Relaxed structures: amorphous La0.6P0.4O1.9 on GaN

The learned potential PET-MAD made the insulator by melting and quenching. DFT then relaxed each cell, the stacks only partly.

A periodic stack with two interfaces, and hydrogen caps where the channel is cut (Ga120H18La22N120O77P14), relaxed in r2SCAN:
371
Lattice="9.5674 5.5237 0 -9.5674 5.5237 0 0 0 48.0177" pbc="T T T"
Ga -0.016 5.528 0.034
Ga 1.608 8.281 0.007
Ga -1.557 8.358 0.009
Ga -0.026 0.04 0.143
Ga 4.798 2.815 0.208
Ga -6.358 5.53 0.292
N -3.164 7.362 0.516
N 3.178 1.875 0.581
N -4.732 4.64 0.578
N 1.582 4.619 0.629
N -0.001 7.383 0.648
N 3.168 7.393 0.649
N -0.016 1.85 0.698
N -7.957 4.617 0.678
N -1.583 4.576 0.654
N 4.765 4.622 0.663
N 7.953 4.631 0.693
N 6.306 7.379 0.655
Ga -0.01 1.852 2.606
Ga 3.173 1.862 2.623
Ga -4.753 4.586 2.582
Ga -1.587 4.588 2.582
Ga 1.596 4.611 2.566
Ga 4.783 4.631 2.601
Ga 7.957 4.612 2.607
Ga -3.172 7.354 2.578
Ga 0.005 7.363 2.591
Ga 3.192 7.368 2.572
Ga 6.368 7.366 2.561
Ga 1.583 10.116 2.64
N 0 0 3.237
N -4.784 2.762 3.237
N -1.595 2.762 3.237
N 1.595 2.762 3.237
N 4.784 2.762 3.237
N -6.378 5.524 3.237
N -3.189 5.524 3.237
N 0 5.524 3.237
N 3.189 5.524 3.237
N 6.378 5.524 3.237
N -1.595 8.286 3.237
N 1.595 8.286 3.237
Ga 0 0 5.194
Ga -4.784 2.762 5.194
Ga -1.595 2.762 5.194
Ga 1.595 2.762 5.194
Ga 4.784 2.762 5.194
Ga -6.378 5.524 5.194
Ga -3.189 5.524 5.194
Ga 0 5.524 5.194
Ga 3.189 5.524 5.194
Ga 6.378 5.524 5.194
Ga -1.595 8.286 5.194
Ga 1.595 8.286 5.194
N -3.189 1.841 5.834
N 0 1.841 5.834
N 3.189 1.841 5.834
N -7.973 4.603 5.834
N -4.784 4.603 5.834
N -1.595 4.603 5.834
N 1.595 4.603 5.834
N 4.784 4.603 5.834
N 7.973 4.603 5.834
N -3.189 7.365 5.834
N 0 7.365 5.834
N 3.189 7.365 5.834
Ga -3.189 1.841 7.792
Ga 0 1.841 7.792
Ga 3.189 1.841 7.792
Ga -7.973 4.603 7.792
Ga -4.784 4.603 7.792
Ga -1.595 4.603 7.792
Ga 1.595 4.603 7.792
Ga 4.784 4.603 7.792
Ga 7.973 4.603 7.792
Ga -3.189 7.365 7.792
Ga 0 7.365 7.792
Ga 3.189 7.365 7.792
N 0 0 8.432
N -4.784 2.762 8.432
N -1.595 2.762 8.432
N 1.595 2.762 8.432
N 4.784 2.762 8.432
N -6.378 5.524 8.432
N -3.189 5.524 8.432
N 0 5.524 8.432
N 3.189 5.524 8.432
N 6.378 5.524 8.432
N -1.595 8.286 8.432
N 1.595 8.286 8.432
Ga 0 0 10.389
Ga -4.784 2.762 10.389
Ga -1.595 2.762 10.389
Ga 1.595 2.762 10.389
Ga 4.784 2.762 10.389
Ga -6.378 5.524 10.389
Ga -3.189 5.524 10.389
Ga 0 5.524 10.389
Ga 3.189 5.524 10.389
Ga 6.378 5.524 10.389
Ga -1.595 8.286 10.389
Ga 1.595 8.286 10.389
N -3.189 1.841 11.029
N 0 1.841 11.029
N 3.189 1.841 11.029
N -7.973 4.603 11.029
N -4.784 4.603 11.029
N -1.595 4.603 11.029
N 1.595 4.603 11.029
N 4.784 4.603 11.029
N 7.973 4.603 11.029
N -3.189 7.365 11.029
N 0 7.365 11.029
N 3.189 7.365 11.029
H -3.189 1.841 12.049
H 0 1.841 12.049
H 3.189 1.841 12.049
H -7.973 4.603 12.049
H -1.595 4.603 12.049
H 4.784 4.603 12.049
H -3.189 7.365 12.049
H 0 7.365 12.049
H 3.189 7.365 12.049
H -3.189 1.841 16.009
H 0 1.841 16.009
H 3.189 1.841 16.009
H -7.973 4.603 16.009
H -1.595 4.603 16.009
H 4.784 4.603 16.009
H -3.189 7.365 16.009
H 0 7.365 16.009
H 3.189 7.365 16.009
N -3.189 1.841 17.029
N 0 1.841 17.029
N 3.189 1.841 17.029
N -7.973 4.603 17.029
N -4.784 4.603 17.029
N -1.595 4.603 17.029
N 1.595 4.603 17.029
N 4.784 4.603 17.029
N 7.973 4.603 17.029
N -3.189 7.365 17.029
N 0 7.365 17.029
N 3.189 7.365 17.029
Ga 0 0 17.669
Ga -4.784 2.762 17.669
Ga -1.595 2.762 17.669
Ga 1.595 2.762 17.669
Ga 4.784 2.762 17.669
Ga -6.378 5.524 17.669
Ga -3.189 5.524 17.669
Ga 0 5.524 17.669
Ga 3.189 5.524 17.669
Ga 6.378 5.524 17.669
Ga -1.595 8.286 17.669
Ga 1.595 8.286 17.669
N 0 0 19.626
N -4.784 2.762 19.626
N -1.595 2.762 19.626
N 1.595 2.762 19.626
N 4.784 2.762 19.626
N -6.378 5.524 19.626
N -3.189 5.524 19.626
N 0 5.524 19.626
N 3.189 5.524 19.626
N 6.378 5.524 19.626
N -1.595 8.286 19.626
N 1.595 8.286 19.626
Ga -3.189 1.841 20.266
Ga 0 1.841 20.266
Ga 3.189 1.841 20.266
Ga -7.973 4.603 20.266
Ga -4.784 4.603 20.266
Ga -1.595 4.603 20.266
Ga 1.595 4.603 20.266
Ga 4.784 4.603 20.266
Ga 7.973 4.603 20.266
Ga -3.189 7.365 20.266
Ga 0 7.365 20.266
Ga 3.189 7.365 20.266
N -3.189 1.841 22.223
N 0 1.841 22.223
N 3.189 1.841 22.223
N -7.973 4.603 22.223
N -4.784 4.603 22.223
N -1.595 4.603 22.223
N 1.595 4.603 22.223
N 4.784 4.603 22.223
N 7.973 4.603 22.223
N -3.189 7.365 22.223
N 0 7.365 22.223
N 3.189 7.365 22.223
Ga 0 0 22.863
Ga -4.784 2.762 22.863
Ga -1.595 2.762 22.863
Ga 1.595 2.762 22.863
Ga 4.784 2.762 22.863
Ga -6.378 5.524 22.863
Ga -3.189 5.524 22.863
Ga 0 5.524 22.863
Ga 3.189 5.524 22.863
Ga 6.378 5.524 22.863
Ga -1.595 8.286 22.863
Ga 1.595 8.286 22.863
N 0 0 24.82
N -4.784 2.762 24.82
N -1.595 2.762 24.82
N 1.595 2.762 24.82
N 4.784 2.762 24.82
N -6.378 5.524 24.82
N -3.189 5.524 24.82
N 0 5.524 24.82
N 3.189 5.524 24.82
N 6.378 5.524 24.82
N -1.595 8.286 24.82
N 1.595 8.286 24.82
Ga 3.19 1.876 25.399
Ga -4.752 4.597 25.389
Ga 6.389 7.345 25.429
Ga 1.557 10.107 25.435
Ga -0.004 1.829 25.466
Ga -1.583 4.615 25.474
Ga 1.597 4.618 25.505
Ga 4.789 4.602 25.534
Ga 7.969 4.602 25.506
Ga 3.176 7.345 25.475
Ga -3.189 7.363 25.501
Ga -0.004 7.373 25.51
N 3.162 1.838 27.337
N 6.395 7.338 27.343
N -0.028 1.805 27.405
N -4.749 4.602 27.355
N -1.567 4.627 27.419
N 3.201 7.316 27.42
N -1.588 10.123 27.442
N 1.586 10.115 27.406
N 1.606 4.615 27.453
N 4.816 4.552 27.502
N -3.204 7.316 27.452
N 0.013 7.418 27.454
Ga -6.367 5.51 27.57
Ga -1.596 2.766 27.935
Ga 4.797 8.25 27.858
Ga 1.56 2.752 28.007
Ga -3.158 5.504 28.106
Ga 0.015 5.585 28.144
Ga -4.827 8.195 28.145
Ga -1.625 8.285 28.13
Ga 1.647 8.273 28.144
Ga 3.227 5.478 28.198
Ga 6.413 5.539 28.156
Ga -0.019 11.023 28.159
O -4.497 2.889 29.683
O 1.526 2.562 29.796
O -1.91 2.843 29.797
O -3.215 4.992 29.948
O 0.1 5.801 29.938
O -5.058 7.809 29.91
O -1.863 8.32 29.932
O 1.974 8.48 29.92
O -9.41 5.451 29.987
O 3.305 5.461 30.036
O 6.546 5.658 29.982
P -3.213 3.508 30.371
La -7.194 6.103 30.801
La 5.875 3.761 31.081
La 1.366 4.406 31.152
La 3.558 7.438 31.423
La -0.008 8.179 31.377
La -1.239 1.001 31.585
O -3.354 3.1 31.8
O 1.125 1.432 32.382
O 1.644 6.501 32.369
O -0.612 3.6 32.472
O 1.999 9.568 32.479
O -1.746 9.931 32.487
O -5.775 5.712 32.757
O 4.715 5.776 32.975
P -6.44 4.49 33.451
O -0.738 7.392 33.468
O -5.548 3.241 33.591
O 5.156 3.372 33.578
O 2.801 4.198 33.633
P -0.962 3.348 33.922
P 4.274 4.606 33.894
O -1.867 2.142 34.128
O -1.724 4.707 34.338
La 2.241 1.832 34.415
La 0.745 6.041 34.431
La -2.083 8.75 34.604
O 0.302 3.33 34.788
O -6.879 5.021 34.823
La 5.373 7.493 35.108
O 4.461 5.089 35.337
O 1.111 8.028 35.626
O -3.779 4.365 35.758
P -2.408 5.064 35.79
O -2.536 6.566 35.765
O 7.339 4.773 36.334
O 3.368 2.087 36.423
O 3.49 8.286 36.549
P 2.102 7.671 36.732
O -1.483 4.456 36.802
O 2.149 6.134 36.801
La -5.567 5.422 37.162
O 6.13 6.815 37.176
O -7.994 5.134 37.359
La 3.436 4.084 37.6
P 6.829 5.472 37.605
O 1.521 8.204 38.114
O 5.767 4.554 38.301
O 7.936 5.9 38.539
P 1.578 9.771 38.579
La -1.579 2.793 38.67
O -3.901 4.108 38.888
O -3.874 6.608 38.917
O -6.592 4.43 39.209
O 0.503 3.032 39.283
O 3.569 3.2 39.602
O -1.795 5.21 39.641
P -3.33 5.352 39.619
O 0.459 9.885 39.56
La -3.832 8.674 40.549
O -2.595 2.109 40.946
La 1.798 2.481 40.904
O 3.097 6.526 40.984
La -5.315 3.212 41.051
O -3.767 5.325 41.105
O 7.104 5.107 41.44
O -1.869 7.834 41.379
La -0.054 9.404 41.749
O -0.468 1.041 41.931
P 7.529 6.528 41.854
O 0.762 7.08 41.854
La -1.328 5.796 41.967
P 2.051 6.237 42.043
O 1.513 4.761 42.065
O 2.334 9.621 42.149
O -5.496 7.763 42.239
O -4.87 3 43.237
O 7.093 6.75 43.332
O 1.901 2.238 43.469
O 2.628 6.49 43.465
P 3.484 2.164 43.669
O 0.124 9.615 44.222
La -6.438 4.106 44.262
O -0.944 4.24 44.332
O -1.569 6.598 44.261
O -5.758 6.393 44.408
O 3.883 3.419 44.454
La -0.454 1.712 44.659
La 1.792 4.548 44.739
La 5.03 6.599 44.736
P -1.402 5.443 45.213
P 0.028 9.384 45.702
O -2.666 5.262 46.096
O 4.406 8.433 46.13
O -1.77 2.329 46.249
O 1.239 2.744 46.175
O 6.221 5.373 46.178
O -0.17 5.662 46.192
O 3.12 5.667 46.189
O -1.189 8.629 46.218
O 1.336 8.67 46.188
O 0.072 10.837 46.312
Ga 1.5 2.793 47.934
Ga -3.101 5.476 47.901
Ga 6.375 5.564 47.916
Ga 4.753 8.275 47.877
Ga -1.643 2.715 47.973
Ga 3.182 5.555 47.961

A periodic stack with two interfaces, and hydrogen caps where the channel is cut (Ga120H18La22N120O77P14), relaxed in r2SCAN:
371
Lattice="9.5674 5.5237 0 -9.5674 5.5237 0 0 0 46.5559" pbc="T T T"
Ga 0.006 5.497 0.049
Ga 1.586 2.753 0.118
Ga -9.508 5.489 0.068
Ga -6.418 5.49 0.07
Ga 3.171 5.518 0.068
Ga -1.591 8.212 0.117
Ga 1.603 8.239 0.127
N -0.02 1.816 0.632
N -4.8 4.545 0.573
N -1.61 4.587 0.59
N 4.797 4.589 0.573
N 6.4 7.283 0.579
N -3.242 7.371 0.636
N -1.553 10.091 0.628
N 1.587 4.597 0.727
N -6.389 7.338 0.656
N -0.014 7.305 0.711
N 3.209 7.319 0.722
N 1.598 10.093 0.727
Ga -0.011 1.843 2.586
Ga -7.971 4.602 2.639
Ga -4.782 4.593 2.562
Ga -1.6 4.6 2.557
Ga 1.592 4.609 2.638
Ga 4.79 4.598 2.559
Ga -6.371 7.367 2.595
Ga -3.209 7.363 2.574
Ga -0.002 7.352 2.632
Ga 3.197 7.359 2.628
Ga 6.386 7.352 2.552
Ga -1.591 10.127 2.6
N 0 0 3.237
N -4.784 2.762 3.237
N -1.595 2.762 3.237
N 1.595 2.762 3.237
N 4.784 2.762 3.237
N -6.378 5.524 3.237
N -3.189 5.524 3.237
N 0 5.524 3.237
N 3.189 5.524 3.237
N 6.378 5.524 3.237
N -1.595 8.286 3.237
N 1.595 8.286 3.237
Ga 0 0 5.194
Ga -4.784 2.762 5.194
Ga -1.595 2.762 5.194
Ga 1.595 2.762 5.194
Ga 4.784 2.762 5.194
Ga -6.378 5.524 5.194
Ga -3.189 5.524 5.194
Ga 0 5.524 5.194
Ga 3.189 5.524 5.194
Ga 6.378 5.524 5.194
Ga -1.595 8.286 5.194
Ga 1.595 8.286 5.194
N -3.189 1.841 5.834
N 0 1.841 5.834
N 3.189 1.841 5.834
N -7.973 4.603 5.834
N -4.784 4.603 5.834
N -1.595 4.603 5.834
N 1.595 4.603 5.834
N 4.784 4.603 5.834
N 7.973 4.603 5.834
N -3.189 7.365 5.834
N 0 7.365 5.834
N 3.189 7.365 5.834
Ga -3.189 1.841 7.791
Ga 0 1.841 7.791
Ga 3.189 1.841 7.791
Ga -7.973 4.603 7.791
Ga -4.784 4.603 7.791
Ga -1.595 4.603 7.791
Ga 1.595 4.603 7.791
Ga 4.784 4.603 7.791
Ga 7.973 4.603 7.791
Ga -3.189 7.365 7.791
Ga 0 7.365 7.791
Ga 3.189 7.365 7.791
N 0 0 8.432
N -4.784 2.762 8.432
N -1.595 2.762 8.432
N 1.595 2.762 8.432
N 4.784 2.762 8.432
N -6.378 5.524 8.432
N -3.189 5.524 8.432
N 0 5.524 8.432
N 3.189 5.524 8.432
N 6.378 5.524 8.432
N -1.595 8.286 8.432
N 1.595 8.286 8.432
Ga 0 0 10.389
Ga -4.784 2.762 10.389
Ga -1.595 2.762 10.389
Ga 1.595 2.762 10.389
Ga 4.784 2.762 10.389
Ga -6.378 5.524 10.389
Ga -3.189 5.524 10.389
Ga 0 5.524 10.389
Ga 3.189 5.524 10.389
Ga 6.378 5.524 10.389
Ga -1.595 8.286 10.389
Ga 1.595 8.286 10.389
N -3.189 1.841 11.029
N 0 1.841 11.029
N 3.189 1.841 11.029
N -7.973 4.603 11.029
N -4.784 4.603 11.029
N -1.595 4.603 11.029
N 1.595 4.603 11.029
N 4.784 4.603 11.029
N 7.973 4.603 11.029
N -3.189 7.365 11.029
N 0 7.365 11.029
N 3.189 7.365 11.029
H -3.189 1.841 12.049
H 0 1.841 12.049
H 3.189 1.841 12.049
H -7.973 4.603 12.049
H -1.595 4.603 12.049
H 4.784 4.603 12.049
H -3.189 7.365 12.049
H 0 7.365 12.049
H 3.189 7.365 12.049
H -3.189 1.841 16.009
H 0 1.841 16.009
H 3.189 1.841 16.009
H -7.973 4.603 16.009
H -1.595 4.603 16.009
H 4.784 4.603 16.009
H -3.189 7.365 16.009
H 0 7.365 16.009
H 3.189 7.365 16.009
N -3.189 1.841 17.029
N 0 1.841 17.029
N 3.189 1.841 17.029
N -7.973 4.603 17.029
N -4.784 4.603 17.029
N -1.595 4.603 17.029
N 1.595 4.603 17.029
N 4.784 4.603 17.029
N 7.973 4.603 17.029
N -3.189 7.365 17.029
N 0 7.365 17.029
N 3.189 7.365 17.029
Ga 0 0 17.669
Ga -4.784 2.762 17.669
Ga -1.595 2.762 17.669
Ga 1.595 2.762 17.669
Ga 4.784 2.762 17.669
Ga -6.378 5.524 17.669
Ga -3.189 5.524 17.669
Ga 0 5.524 17.669
Ga 3.189 5.524 17.669
Ga 6.378 5.524 17.669
Ga -1.595 8.286 17.669
Ga 1.595 8.286 17.669
N 0 0 19.626
N -4.784 2.762 19.626
N -1.595 2.762 19.626
N 1.595 2.762 19.626
N 4.784 2.762 19.626
N -6.378 5.524 19.626
N -3.189 5.524 19.626
N 0 5.524 19.626
N 3.189 5.524 19.626
N 6.378 5.524 19.626
N -1.595 8.286 19.626
N 1.595 8.286 19.626
Ga -3.189 1.841 20.266
Ga 0 1.841 20.266
Ga 3.189 1.841 20.266
Ga -7.973 4.603 20.266
Ga -4.784 4.603 20.266
Ga -1.595 4.603 20.266
Ga 1.595 4.603 20.266
Ga 4.784 4.603 20.266
Ga 7.973 4.603 20.266
Ga -3.189 7.365 20.266
Ga 0 7.365 20.266
Ga 3.189 7.365 20.266
N -3.189 1.841 22.223
N 0 1.841 22.223
N 3.189 1.841 22.223
N -7.973 4.603 22.223
N -4.784 4.603 22.223
N -1.595 4.603 22.223
N 1.595 4.603 22.223
N 4.784 4.603 22.223
N 7.973 4.603 22.223
N -3.189 7.365 22.223
N 0 7.365 22.223
N 3.189 7.365 22.223
Ga 0 0 22.863
Ga -4.784 2.762 22.863
Ga -1.595 2.762 22.863
Ga 1.595 2.762 22.863
Ga 4.784 2.762 22.863
Ga -6.378 5.524 22.863
Ga -3.189 5.524 22.863
Ga 0 5.524 22.863
Ga 3.189 5.524 22.863
Ga 6.378 5.524 22.863
Ga -1.595 8.286 22.863
Ga 1.595 8.286 22.863
N 0 0 24.82
N -4.784 2.762 24.82
N -1.595 2.762 24.82
N 1.595 2.762 24.82
N 4.784 2.762 24.82
N -6.378 5.524 24.82
N -3.189 5.524 24.82
N 0 5.524 24.82
N 3.189 5.524 24.82
N 6.378 5.524 24.82
N -1.595 8.286 24.82
N 1.595 8.286 24.82
Ga -3.187 1.846 25.4
Ga -7.974 4.613 25.445
Ga -4.777 4.607 25.447
Ga -1.59 4.606 25.445
Ga -3.199 7.375 25.444
Ga -1.592 10.125 25.441
Ga 0.015 1.854 25.475
Ga 3.185 1.854 25.494
Ga 1.604 4.602 25.521
Ga 4.765 4.6 25.492
Ga 0.008 7.369 25.453
Ga 3.187 7.36 25.483
N -3.177 1.865 27.306
N 0.024 1.887 27.427
N 3.185 1.864 27.443
N -4.745 4.628 27.415
N -1.574 4.624 27.395
N 4.75 4.627 27.444
N 7.979 4.607 27.395
N -7.976 4.671 27.389
N -3.188 7.397 27.36
N 0.041 7.408 27.408
N 3.192 7.418 27.447
N 1.609 4.634 27.494
Ga -1.59 2.774 27.948
Ga 6.367 5.534 27.907
Ga -0.018 0.047 28.013
Ga -4.751 2.774 27.969
Ga -6.352 5.555 27.983
Ga -3.16 5.579 27.982
Ga 0.017 5.565 28.023
Ga -1.598 8.297 27.981
Ga 1.608 8.363 28.02
Ga 4.796 2.78 28.137
Ga 1.622 2.787 28.232
Ga 3.191 5.571 28.246
O 6.405 5.899 29.714
O -4.378 2.629 29.837
O -1.885 2.633 29.831
O -6.186 5.165 29.844
O -2.854 5.729 29.836
O 9.242 5.679 29.811
O -1.579 7.954 29.799
O -0.353 5.739 29.889
O -4.761 8.117 29.901
O 1.569 8.869 29.854
O 1.621 2.811 30.044
O 3.134 5.864 30.017
P 6.46 7.313 30.281
P -1.626 6.554 30.405
P -7.17 4.319 30.689
P -0.093 0.118 31.321
O -8.028 5.439 31.402
La 3.555 2.233 31.613
La 0.213 3.915 31.656
O 6.295 7.19 31.77
O 3.106 9.116 31.793
O -1.695 6.508 31.892
La 3.738 6.735 31.944
O -0.344 1.432 32.005
O -0.696 9.957 31.958
La -3.719 4.551 32.068
O -1.673 3.806 32.691
O -5.225 6.008 32.924
O 3.983 4.457 33.005
O 1.802 5.624 33.039
O 1.889 3.164 33.337
O -4.648 3.03 33.589
P 2.606 4.48 33.732
La -2.217 1.98 34.039
La -0.584 9.134 34.229
O -8.595 5.556 34.301
La -6.218 4.54 34.534
O 7.364 5.283 34.634
O 1.702 8.448 34.893
O 2.728 4.683 35.236
O -2.663 4.315 35.344
O -0.076 1.993 35.521
P 0.683 0.661 35.666
O -1.82 8.36 35.996
O -3.269 2.05 36.319
O -7.562 6.39 36.436
P -3.391 3.575 36.48
O -0.168 10.7 36.501
O -4.863 4.036 36.6
La 2.221 7.11 36.617
La 6.861 4.862 36.798
O 0.493 5.68 36.846
La 1.214 3.469 37.038
La -1.775 6.311 36.979
O -2.646 4.059 37.764
O 3.778 5.755 38.024
O -3.495 6.721 38.442
O 2.464 8.743 38.414
O 5.375 3.892 38.606
O 0.395 2.122 38.694
O 2.92 3.466 38.704
La -8.561 5.127 38.739
P 4.03 4.507 38.926
O 6.925 6.216 38.982
O -1.384 9.619 39.125
La -4.89 5.144 39.161
O -0.827 6.818 39.235
La -1.728 2.834 39.621
O 0.265 4.664 39.915
O -4.099 3.149 39.963
P 7.595 5.245 39.979
O -6.955 6.029 39.957
La 3.666 7.421 40.031
P 0.029 6.122 40.305
O 3.899 5.039 40.373
La -2.85 7.788 40.368
O -0.779 0.469 40.619
O 1.329 6.899 40.565
La 1.807 2.6 40.794
O 6.657 4.744 41.062
O -3.648 5.849 41.307
O -0.774 6.279 41.649
O 3.995 2.667 41.684
O -1.087 2.952 41.82
O 3.466 7.348 42.59
O 1.73 4.469 42.749
La 4.535 4.524 42.812
O 5.837 6.852 42.754
O 1.426 1.245 42.943
O -3.112 8.283 42.949
O -0.944 9.464 42.888
O 1.821 9.893 42.865
La -1.309 1.042 43.038
O -4.474 3.751 43.044
La -2.053 4.626 43.04
La 0.976 7.684 43.024
La -5.01 6.452 43.124
P 4.768 7.825 43.305
P -7.977 5.518 43.806
P -2.069 8.996 43.797
P 1.553 4.493 44.246
O 6.824 4.722 44.533
O -1.694 2.729 44.63
O 4.425 2.834 44.636
O 0.284 5.351 44.653
O -9.244 5.473 44.74
O -3.293 5.696 44.689
O 2.815 5.242 44.788
O -6.75 5.641 44.773
O 4.656 7.523 44.825
O -1.444 8.039 44.83
O 1.4 3.109 44.864
O 1.649 8.122 44.945
Ga -1.606 2.743 46.433
Ga 4.73 2.741 46.405
Ga 6.423 5.419 46.503
Ga -3.214 5.536 46.473
Ga 4.77 8.196 46.544
